Relaxed surfaces of SiS2 (P63mc)

Miller indices refer to the conventional cell with roughly a = 3.3 Å, c = 11.6 Å. A slab's termination, or an adsorbate's site, needn't be the most stable one. Unless it was free, the lattice is the bulk crystal's, which may come from another functional.

A (0001) slab (4 S and 2 Si atoms), relaxed in r2SCAN+rVV10 with the first 2 atoms held:
6
Lattice="3.2798 0 0 -1.6399 2.8404 0 0 0 22.2036" pbc="T T F"
S 0 0 9.514
S 1.64 0.947 12.69
S 0 1.894 6.894
Si 1.64 0.947 8.204
Si 0 1.894 14.001
S 0 0 15.311

A (0001) slab (8 S and 4 Si atoms), relaxed in r2SCAN+rVV10 with the first 6 atoms held:
12
Lattice="3.2798 0 0 -1.6399 2.8404 0 0 0 33.8629" pbc="T T F"
S 1.64 0.947 12.69
Si 0 1.894 14.016
S 0 0 15.344
S 0 1.894 18.519
Si 1.64 0.947 19.846
S 0 0 21.173
S 0 1.894 6.789
Si 1.64 0.947 8.098
S 0 0 9.408
S 1.64 0.947 24.46
Si 0 1.894 25.771
S 0 0 27.081
